Relaxed surfaces of AlTa8 (R-3)

Miller indices refer to the conventional cell with roughly a = 8.1 Å, c = 8.5 Å. A slab's termination, or an adsorbate's site, needn't be the most stable one. Unless it was free, the lattice is the bulk crystal's, which may come from another functional.

A (10-10) slab (5 Al and 40 Ta atoms), relaxed in r2SCAN:
45
Lattice="8.0825 0 0 0 8.513 0 0 0 24.2806" pbc="T T F"
Ta 2.692 1.016 7.524
Ta 5.408 1.81 7.546
Ta 5.476 7.519 7.53
Ta 0.069 0.04 7.557
Ta 8.026 2.82 7.623
Ta 2.624 3.851 7.585
Ta 5.275 4.658 7.559
Al 8.066 5.698 7.579
Ta 2.81 6.759 7.564
Ta 6.742 0.955 9.77
Ta 1.344 1.875 9.804
Ta 4.026 2.81 9.786
Ta 6.699 3.8 9.786
Ta 1.368 4.699 9.844
Ta 4.032 5.69 9.813
Ta 1.335 7.569 9.792
Al 4.05 8.489 9.807
Ta 6.693 6.651 9.872
Ta 0.005 0.006 12.138
Ta 5.369 1.879 12.145
Al 0 2.838 12.14
Ta 2.714 3.796 12.136
Ta 5.392 4.71 12.117
Ta 8.078 5.669 12.143
Ta 2.671 6.64 12.106
Ta 2.69 0.966 12.164
Ta 5.411 7.548 12.174
Ta 6.715 0.977 14.437
Ta 1.389 7.538 14.409
Ta 1.384 1.875 14.495
Ta 4.057 2.865 14.495
Ta 6.739 3.801 14.477
Ta 1.34 4.721 14.511
Al 4.032 5.7 14.474
Ta 6.747 6.619 14.489
Ta 4.05 8.498 14.468
Ta 2.807 1.018 16.722
Ta 5.458 1.825 16.696
Ta 0.057 2.855 16.658
Ta 2.675 3.866 16.735
Ta 8.013 5.635 16.723
Ta 5.272 7.429 16.716
Al 0.016 8.491 16.701
Ta 5.391 4.659 16.756
Ta 2.607 6.669 16.751

A (2-1-13) slab (5 Al and 40 Ta atoms), relaxed in r2SCAN:
45
Lattice="5.4615 0 0 -0.5191 12.6574 0 0 0 24.2678" pbc="T T F"
Ta 1.309 8.53 7.543
Ta 1.843 11.234 7.544
Ta 5.401 0.002 7.558
Ta 2.943 1.339 7.591
Ta 0.457 2.763 7.557
Ta 3.454 4.097 7.591
Ta 1.016 5.577 7.611
Al 3.852 7.026 7.571
Ta 4.31 9.954 7.581
Ta 1.422 0.677 9.807
Ta 4.409 2.08 9.805
Ta 1.917 3.473 9.798
Ta 4.914 4.89 9.766
Ta -0.065 7.721 9.809
Ta 2.856 9.099 9.769
Ta 0.409 10.532 9.814
Al 3.369 11.898 9.83
Ta 2.378 6.27 9.859
Ta 2.888 1.337 12.14
Ta 0.439 2.752 12.15
Al 3.385 4.18 12.134
Ta 0.869 5.608 12.118
Ta 3.882 7.023 12.128
Ta 1.386 8.408 12.135
Ta 4.373 9.807 12.076
Ta 4.864 12.609 12.133
Ta 1.878 11.211 12.192
Ta 4.392 2.09 14.409
Al 2.882 9.12 14.438
Ta 1.374 0.638 14.459
Ta 1.856 3.47 14.502
Ta 4.852 4.887 14.47
Ta 2.361 6.28 14.463
Ta -0.113 7.683 14.461
Ta 0.381 10.486 14.454
Ta 3.394 11.918 14.499
Al 2.918 1.334 16.697
Ta 0.292 2.783 16.656
Ta 3.316 4.263 16.676
Ta 0.852 5.596 16.711
Ta 3.827 7.021 16.677
Ta 1.369 8.357 16.71
Ta 4.408 9.784 16.724
Ta 1.94 11.063 16.687
Ta 4.941 12.487 16.725

A (10-11) slab (3 Al and 24 Ta atoms), relaxed in r2SCAN with the first 12 atoms held:
27
Lattice="5.4615 0 0 -0.5191 5.4368 0 0 0 30.4946" pbc="T T F"
Ta -0.006 2.006 11.657
Ta 2.426 0.702 12.231
Al 4.423 4.866 12.857
Ta 1.478 3.593 13.482
Ta 3.91 2.289 14.057
Ta 0.954 1.05 14.658
Ta 2.917 5.237 15.293
Ta -0.051 3.923 15.827
Ta 2.431 2.674 16.463
Ta 4.936 1.434 17.063
Ta 1.907 0.131 17.638
Al 3.904 4.295 18.263
Al 4.884 5.369 7.73
Ta 2.097 4.297 8.216
Ta 4.486 2.797 8.677
Ta 1.531 1.659 9.218
Ta 3.943 0.368 9.953
Ta 0.478 4.476 10.415
Ta 2.945 3.248 11.038
Ta 0.949 2.993 18.904
Ta 3.439 1.723 19.495
Ta 0.453 0.456 20.098
Ta 2.419 4.631 20.679
Ta 4.924 3.333 21.29
Ta 1.951 2.082 21.862
Ta 4.453 0.737 22.373
Ta 0.969 5.006 22.826

A (12-32) slab (5 Al and 40 Ta atoms), relaxed in r2SCAN:
45
Lattice="7.3475 0 0 -0.7718 9.7241 0 0 0 25.8492" pbc="T T F"
Ta 6.638 2.472 7.741
Ta 2.102 0.93 7.921
Ta 4.302 9.307 8.133
Ta 0.006 7.753 8.375
Al 2.878 6.387 8.594
Ta 5.777 4.926 8.723
Ta 1.475 3.494 8.874
Ta 4.367 1.996 9.18
Ta -0.037 0.542 9.465
Ta 2.154 8.843 9.71
Ta 5.104 7.353 9.897
Ta 0.644 5.854 10.141
Ta 3.648 4.42 10.408
Al 6.586 3.008 10.621
Ta 2.166 1.577 10.91
Ta 5.135 0.102 11.175
Ta -0.048 8.33 11.413
Ta 2.89 6.862 11.698
Ta 5.819 5.45 11.888
Ta 1.415 4.003 12.147
Ta 4.351 2.563 12.434
Ta -0.043 1.088 12.705
Al 2.13 9.371 12.925
Ta 5.075 7.93 13.144
Ta 0.682 6.456 13.415
Ta 3.618 5.016 13.702
Ta 6.56 3.568 13.961
Ta 2.142 2.157 14.151
Ta 5.08 0.688 14.436
Ta -0.103 8.917 14.674
Ta 2.866 7.441 14.939
Al 5.794 6.01 15.228
Ta 1.384 4.598 15.441
Ta 4.388 3.164 15.708
Ta -0.072 1.666 15.952
Ta 2.878 0.175 16.139
Ta 5.069 8.476 16.384
Ta 0.665 7.023 16.669
Ta 3.557 5.524 16.975
Ta 6.603 4.092 17.127
Al 2.154 2.632 17.255
Ta 5.026 1.265 17.475
Ta -0.041 9.436 17.717
Ta 2.93 8.088 17.928
Ta 5.741 6.547 18.109

A (01-12) slab (3 Al and 24 Ta atoms), relaxed in r2SCAN:
27
Lattice="5.4615 0 0 0 8.0825 0 0 0 25.3284" pbc="T T F"
Ta 4.014 6.758 7.677
Ta 1.466 8.052 7.96
Ta 4.438 1.26 8.253
Ta 1.993 2.578 8.657
Al 4.891 4.033 9.049
Ta 2.398 5.437 9.359
Ta 5.424 6.756 9.894
Ta 2.973 0.001 10.234
Ta 0.489 1.366 10.619
Ta 3.406 2.675 11.064
Ta 0.972 4.037 11.452
Ta 3.91 5.356 11.841
Ta 1.469 6.708 12.273
Al 4.423 0 12.664
Ta 1.916 1.374 13.055
Ta 4.937 2.727 13.487
Ta 2.413 4.045 13.877
Ta 5.441 5.407 14.264
Ta 2.896 6.716 14.71
Ta 0.412 8.082 15.094
Ta 3.422 1.327 15.434
Ta 0.987 2.645 15.969
Al 3.956 4.05 16.279
Ta 1.392 5.504 16.672
Ta 4.408 6.822 17.075
Ta 1.918 0.03 17.368
Ta 4.832 1.324 17.651

A (13-41) slab (12 Al and 96 Ta atoms), relaxed in r2SCAN:
108
Lattice="11.7387 0 0 2.6666 14.4509 0 0 0 26.2565" pbc="T T F"
Al 2.768 14.442 7.757
Ta 4.564 6.563 7.959
Ta 5.751 13.84 7.953
Ta 7.795 6.01 8.075
Ta 9.12 13.179 8.087
Ta 11.099 5.353 8.312
Ta 12.363 12.617 8.298
Ta 3.825 11.938 8.434
Ta 5.766 4.229 8.51
Ta 2.523 4.681 8.455
Ta 7.067 11.468 8.527
Ta 8.91 3.668 8.74
Ta 10.259 10.836 8.768
Ta 12.143 2.86 8.875
Ta 13.476 10.186 8.898
Ta 3.776 2.286 9.144
Ta 5.068 9.481 9.123
Al 6.893 1.698 9.378
Al 8.196 8.94 9.391
Ta 9.995 1.112 9.493
Ta 11.42 8.322 9.546
Ta 2.977 7.739 9.745
Ta 1.69 0.555 9.85
Ta 6.175 7.05 9.996
Ta 7.51 14.268 9.979
Ta 9.413 6.419 10.155
Ta 10.708 13.619 10.193
Ta 12.617 5.848 10.4
Ta 13.931 13.057 10.425
Ta 4.098 5.195 10.602
Ta 5.439 12.436 10.63
Ta 7.333 4.602 10.799
Ta 8.651 11.797 10.798
Ta 10.563 3.97 10.962
Ta 11.902 11.184 10.993
Al 2.077 3.343 11.198
Al 3.418 10.591 11.191
Ta 5.25 2.76 11.5
Ta 6.548 9.995 11.5
Ta 8.548 2.118 11.667
Ta 9.892 9.333 11.667
Ta 11.736 1.544 11.834
Ta 13.103 8.767 11.832
Ta 3.25 0.876 12.106
Ta 4.551 8.112 12.069
Ta 6.446 0.315 12.315
Ta 7.767 7.548 12.3
Ta 11.024 6.918 12.489
Ta 12.343 14.127 12.506
Ta 2.486 6.262 12.69
Ta 3.813 13.487 12.702
Ta 5.741 5.647 12.909
Ta 7.09 12.868 12.927
Al 8.971 5.045 13.129
Al 10.275 12.249 13.127
Ta 12.155 4.425 13.33
Ta 13.505 11.646 13.347
Ta 3.694 3.806 13.554
Ta 5.021 11.032 13.567
Ta 6.902 3.167 13.751
Ta 8.222 10.376 13.767
Ta 10.133 2.528 13.941
Ta 11.479 9.745 13.956
Ta 1.591 1.967 14.15
Ta 2.956 9.181 14.188
Ta 4.843 1.299 14.423
Ta 6.143 8.526 14.424
Ta 8.031 0.725 14.59
Ta 9.354 7.96 14.589
Ta 11.329 0.082 14.757
Ta 12.698 7.298 14.756
Al 4.089 6.703 15.066
Al 5.43 13.951 15.059
Ta 7.344 6.11 15.264
Ta 8.683 13.323 15.294
Ta 10.595 5.496 15.458
Ta 11.913 12.692 15.457
Ta 2.068 4.858 15.627
Ta 3.409 12.098 15.655
Ta 5.314 4.236 15.831
Ta 6.629 11.446 15.857
Ta 8.538 3.675 16.063
Ta 9.832 10.874 16.101
Ta 11.735 3.026 16.277
Ta 13.071 10.243 16.261
Ta 3.15 2.288 16.407
Ta 4.53 9.555 16.511
Ta 7.826 8.971 16.71
Ta 6.584 1.73 16.763
Al 9.686 1.145 16.879
Al 11.05 8.353 16.866
Ta 1.064 0.557 17.112
Ta 2.439 7.812 17.133
Ta 5.769 7.108 17.358
Ta 7.103 14.434 17.382
Ta 8.987 6.458 17.488
Ta 10.336 13.625 17.516
Ta 12.178 5.825 17.73
Ta 13.48 13.064 17.747
Ta 3.682 5.356 17.823
Ta 4.984 12.612 17.801
Ta 8.147 11.94 17.944
Ta 6.883 4.677 17.959
Ta 10.126 4.115 18.17
Ta 11.451 11.283 18.181
Ta 1.756 3.453 18.304
Ta 2.943 10.731 18.298
Al 4.739 2.852 18.5

A (11-20) slab (3 Al and 24 Ta atoms), relaxed in r2SCAN with the first 9 atoms held:
27
Lattice="5.4615 0 0 -1.0383 7.2737 0 0 0 25.7005" pbc="T T F"
Ta 3.955 2.06 11.522
Ta -0.006 4.468 11.491
Ta 1.478 6.887 11.533
Ta 2.426 4.023 12.845
Ta 0.987 1.577 12.856
Ta 3.91 6.442 12.886
Ta 3.469 1.214 14.209
Al -0.519 3.637 14.209
Ta 0.954 6.06 14.209
Ta 3.112 5.478 7.509
Ta 0.376 0.513 7.638
Ta 1.949 2.995 7.66
Ta 0.437 5.276 8.715
Ta 2.989 0.412 8.755
Ta 4.495 2.796 8.814
Ta 2.952 4.851 10.14
Ta 1.471 2.39 10.191
Al 4.397 7.26 10.294
Ta 0.54 0.861 15.48
Ta 1.999 3.257 15.574
Ta 3.425 5.701 15.56
Ta 2.855 0.362 16.959
Ta 4.405 2.699 16.953
Ta 0.431 5.156 16.99
Al 0.031 0.123 18.047
Ta 3.056 4.897 18.024
Ta 1.514 2.607 18.09

A (10-11) slab (6 Al and 48 Ta atoms), relaxed in r2SCAN:
54
Lattice="5.4615 0 0 1.0383 10.8735 0 0 0 31.12" pbc="T T F"
Al 5.429 0.127 7.723
Ta 5.042 8.558 8.233
Ta 4.495 3.003 8.292
Ta 2.896 0.717 8.691
Ta 3.562 6.214 8.72
Ta 2.518 9.191 9.233
Ta 2.033 3.891 9.255
Ta 0.499 1.536 9.936
Ta 1.049 6.891 9.853
Ta 4.95 4.566 10.437
Ta 5.487 9.979 10.424
Ta 3.466 2.216 11.032
Ta 4.009 7.638 11.017
Ta 2.507 5.297 11.63
Ta 3.031 10.706 11.613
Ta 1.53 8.378 12.217
Ta 1.005 2.969 12.257
Al 4.947 0.585 12.849
Al 5.453 6.019 12.887
Ta 3.951 3.635 13.478
Ta 4.479 9.063 13.469
Ta 2.433 1.319 14.043
Ta 2.939 6.763 14.054
Ta 1.992 9.821 14.644
Ta 1.477 4.39 14.665
Ta 5.463 2.037 15.292
Ta 5.978 7.482 15.297
Ta 4.422 5.113 15.828
Ta 4.944 10.541 15.823
Ta 2.946 2.76 16.455
Ta 3.47 8.202 16.476
Ta 1.485 0.387 17.066
Ta 1.99 5.831 17.077
Ta 0.472 3.514 17.643
Ta 0.982 8.961 17.651
Al 4.432 1.131 18.233
Al 4.937 6.565 18.271
Ta 3.418 4.181 18.863
Ta 3.931 9.645 18.903
Ta 1.917 1.853 19.49
Ta 2.43 7.317 19.507
Ta 0.957 4.934 20.088
Ta 1.452 10.385 20.103
Ta 4.935 2.584 20.683
Ta 5.436 8.045 20.696
Ta 3.924 5.614 21.184
Ta 3.375 0.259 21.267
Ta 2.39 3.259 21.865
Ta 2.944 8.832 21.887
Ta 0.862 0.936 22.4
Ta 1.527 6.433 22.43
Ta 5.39 4.147 22.828
Ta 5.881 9.465 22.887
Al 4.455 7.023 23.397

A (11-23) slab (5 Al and 40 Ta atoms), relaxed in r2SCAN:
45
Lattice="5.4615 0 0 0.5191 12.6574 0 0 0 27.3094" pbc="T T F"
Ta 2.483 11.834 7.765
Ta 4.896 0.296 8.42
Ta 3.439 8.728 8.518
Ta 2.334 1.415 9.012
Ta 0.98 9.964 9.059
Al 4.372 5.741 9.203
Ta 5.401 2.684 9.741
Ta 1.865 6.819 9.763
Ta 3.915 11.062 9.858
Ta 2.934 3.71 10.536
Ta 4.912 8.045 10.595
Ta 1.45 12.259 10.598
Al 3.897 0.78 11.326
Ta 0.461 4.93 11.302
Ta 2.431 9.163 11.332
Ta 1.403 1.929 12.107
Ta 3.374 6.096 12.05
Ta 5.44 10.373 12.14
Ta 0.943 7.287 12.845
Ta 4.419 3.094 12.867
Ta 2.92 11.514 12.957
Ta 1.926 4.241 13.621
Ta 5.363 0.056 13.688
Al 3.904 8.478 13.655
Ta 2.87 1.203 14.442
Ta 4.888 5.441 14.352
Ta 1.403 9.668 14.464
Ta 0.425 2.368 15.203
Ta 2.368 6.582 15.169
Ta 4.434 10.859 15.259
Al 3.392 3.518 15.984
Ta 5.377 7.792 15.978
Ta 1.886 12.026 16.007
Ta 0.896 4.696 16.711
Ta 2.896 8.91 16.714
Ta 4.355 0.588 16.773
Ta 3.893 5.893 17.451
Ta 0.481 10.136 17.546
Ta 1.888 1.614 17.569
Al 3.436 11.214 18.106
Ta 4.955 2.882 18.297
Ta 1.367 6.991 18.251
Ta 4.369 8.227 18.792
Ta 2.393 4.001 18.889
Ta 5.325 5.121 19.545

A (3-1-21) slab (5 Al and 40 Ta atoms), relaxed in r2SCAN:
45
Lattice="5.4615 0 0 1.5574 11.635 0 0 0 27.2308" pbc="T T F"
Ta 3.523 4.878 7.732
Ta 3.377 0.381 8.041
Ta 4.976 7.208 8.199
Ta 5.053 2.622 8.279
Al 6.509 9.658 8.739
Ta 0.935 4.97 8.901
Ta 0.891 0.42 9.164
Ta 2.475 7.262 9.369
Ta 2.492 2.72 9.539
Ta 3.902 9.715 9.842
Ta 3.989 5.071 10.305
Ta 3.93 0.461 10.566
Ta 5.476 7.475 10.785
Al 5.504 2.807 11.099
Ta 1.578 9.805 11.459
Ta 1.525 5.19 11.649
Ta 1.461 0.528 11.955
Ta 3.025 7.531 12.184
Ta 2.923 2.895 12.49
Ta 4.513 9.878 12.767
Ta 4.48 5.229 13.058
Ta 4.429 0.622 13.302
Al 5.981 7.621 13.615
Ta 0.513 2.986 13.929
Ta 2.019 10.014 14.173
Ta 1.987 5.365 14.464
Ta 2.019 0.713 14.741
Ta 3.475 7.712 15.047
Ta 3.481 3.08 15.276
Ta 4.974 10.053 15.582
Ta 4.922 5.438 15.772
Al 4.9 0.801 16.132
Ta 6.485 7.768 16.446
Ta 1.012 3.147 16.665
Ta 2.511 10.172 16.926
Ta 2.598 5.528 17.389
Ta 2.45 0.888 17.692
Ta 4.025 7.981 17.862
Ta 4.051 3.188 18.067
Ta 5.565 10.273 18.33
Al 5.452 5.585 18.492
Ta 5.351 0.986 18.952
Ta 1.524 8.035 19.032
Ta 1.565 3.227 19.189
Ta 2.977 10.364 19.499

A (40-41) slab (12 Al and 96 Ta atoms), relaxed in r2SCAN:
108
Lattice="12.2725 0 0 -5.323 15.2634 0 0 0 25.1844" pbc="T T F"
Al 6.9 15.258 7.721
Ta 10.342 2.181 7.857
Ta 7.641 9.899 7.888
Ta 8.728 4.377 7.97
Ta 6.084 12.182 7.998
Ta 7.032 6.731 8.221
Ta 4.301 14.384 8.19
Ta 7.827 1.291 8.35
Ta 5.19 8.931 8.338
Ta 6.164 3.576 8.485
Ta 3.49 11.202 8.485
Ta 4.479 5.796 8.689
Ta 1.768 13.385 8.68
Ta 2.642 7.97 8.846
Ta 5.285 0.301 8.856
Ta 3.701 2.573 8.996
Ta 0.992 10.205 8.984
Al 1.824 4.889 9.265
Al -0.871 12.557 9.277
Ta -2.78 14.866 9.302
Ta -0.021 7.233 9.361
Ta 0.909 1.883 9.53
Ta -1.733 9.45 9.558
Ta -0.943 4.028 9.68
Ta -3.581 11.604 9.707
Ta 9.616 6.196 9.846
Ta 6.956 13.8 9.979
Ta 10.517 0.859 10.148
Ta 7.881 8.501 10.117
Ta 6.058 10.682 10.336
Ta 8.72 3.034 10.366
Ta 7.013 5.287 10.527
Ta 4.315 12.903 10.53
Ta 5.25 7.507 10.703
Ta 2.573 15.131 10.706
Al 6.11 2.091 10.934
Al 3.468 9.725 10.943
Ta 4.384 4.376 11.064
Ta 1.704 12 11.073
Ta 2.637 6.678 11.318
Ta -0.028 14.318 11.327
Ta 3.522 1.23 11.423
Ta 0.868 8.877 11.45
Ta 1.751 3.427 11.686
Ta 0.006 5.725 11.715
Ta -0.917 11.046 11.665
Ta -2.643 13.363 11.725
Ta -1.776 7.944 11.922
Ta 0.889 0.332 11.955
Ta -0.889 2.577 12.168
Ta -3.545 10.186 12.171
Ta 9.665 4.807 12.336
Ta 7.015 12.408 12.378
Al 7.859 7.049 12.604
Al 5.227 14.634 12.581
Ta 8.744 1.613 12.848
Ta 6.071 9.276 12.806
Ta 7.025 3.842 13.016
Ta 4.358 11.497 13.013
Ta 5.247 6.087 13.23
Ta 2.589 13.74 13.263
Ta 6.13 0.695 13.469
Ta 4.386 2.993 13.498
Ta 3.457 8.32 13.46
Ta 1.73 10.637 13.52
Ta -0.055 12.807 13.734
Ta 2.614 5.19 13.762
Ta 0.841 7.366 13.857
Ta -1.824 15.006 13.866
Ta 1.752 2.044 14.121
Ta -0.89 9.683 14.111
Al -2.655 11.959 14.241
Al 0.026 4.329 14.251
Ta -1.76 6.552 14.478
Ta -4.436 14.176 14.482
Ta 11.396 1.133 14.657
Ta 8.77 8.78 14.654
Ta 9.688 3.386 14.819
Ta 7.028 11.002 14.848
Ta 7.892 5.561 15.036
Ta 5.205 13.182 15.067
Ta 6.13 7.884 15.206
Ta 8.793 0.224 15.338
Ta 7.079 2.392 15.504
Ta 4.394 10.079 15.477
Ta 2.547 12.233 15.626
Ta 5.228 4.537 15.655
Ta 0.834 14.451 15.823
Al 4.312 1.531 15.92
Ta 3.593 6.817 15.882
Al 1.684 9.127 15.908
Ta 2.435 3.847 16.188
Ta -0.179 11.479 16.201
Ta 0.851 6.119 16.328
Ta -1.828 13.713 16.338
Ta 1.658 0.624 16.496
Ta -0.955 8.298 16.504
Ta -0.028 2.843 16.7
Ta -2.676 10.481 16.699
Ta -1.691 5.129 16.835
Ta -4.377 12.752 16.847
Ta 8.784 7.299 16.994
Ta 6.054 14.952 16.963
Ta 9.681 2.043 17.214
Ta 7.002 9.501 17.187
Ta 8.067 4.239 17.328
Ta 5.445 11.784 17.297
Al 6.185 6.425 17.464

A (3-1-24) slab (7 Al and 56 Ta atoms), relaxed in r2SCAN with the first 23 atoms held:
63
Lattice="5.4615 0 0 -1.0383 17.726 0 0 0 26.3006" pbc="T T F"
Ta 3.91 7.535 11.124
Ta 0.954 6.172 11.318
Ta 3.436 4.789 11.542
Ta 0.468 3.374 11.65
Ta 2.95 1.991 11.874
Ta -0.006 0.627 12.068
Ta 1.388 16.936 12.217
Al 3.904 15.533 12.425
Ta 0.959 14.13 12.632
Ta 3.391 12.713 12.782
Ta 0.435 11.35 12.976
Ta 2.917 9.966 13.2
Ta -0.051 8.552 13.308
Ta 2.431 7.168 13.532
Ta 4.936 5.805 13.726
Ta 1.907 4.388 13.876
Al 4.423 2.985 14.083
Ta 1.478 1.582 14.291
Ta 3.91 0.165 14.44
Ta -0.084 16.527 14.634
Ta 2.398 15.144 14.858
Ta -0.57 13.729 14.966
Ta 1.912 12.346 15.19
Al 4.38 17.569 7.711
Ta 1.58 16.342 7.863
Ta 3.98 14.823 7.952
Ta 0.987 13.52 8.075
Ta 3.462 12.099 8.3
Ta 0.462 10.779 8.44
Ta 2.883 9.355 8.607
Ta -0.109 8.102 8.83
Ta 2.357 6.695 8.968
Al 4.88 5.196 9.164
Ta 2.038 3.838 9.398
Ta 4.479 2.306 9.459
Ta 1.541 1.053 9.633
Ta -0.031 15.909 10.027
Ta 2.917 17.316 9.953
Ta 2.431 14.516 10.214
Ta -0.53 13.127 10.384
Ta 1.94 11.733 10.584
Al 4.41 10.317 10.782
Ta 1.451 8.962 10.959
Ta 4.433 10.959 15.407
Ta 1.426 9.546 15.556
Al 3.922 8.178 15.724
Ta 0.937 6.771 15.931
Ta 3.408 5.376 16.107
Ta 0.438 3.968 16.288
Ta 2.916 2.577 16.478
Ta -0.045 1.179 16.639
Ta 1.389 17.5 16.842
Ta 3.89 16.128 16.975
Ta 0.863 14.706 17.092
Al 3.449 13.284 17.351
Ta 0.526 11.815 17.534
Ta 2.979 10.404 17.696
Ta -0.016 9.139 17.902
Ta 2.423 7.735 18.07
Ta 4.868 6.388 18.203
Ta 1.88 5.016 18.427
Ta 4.387 3.664 18.517
Ta 1.407 2.342 18.622
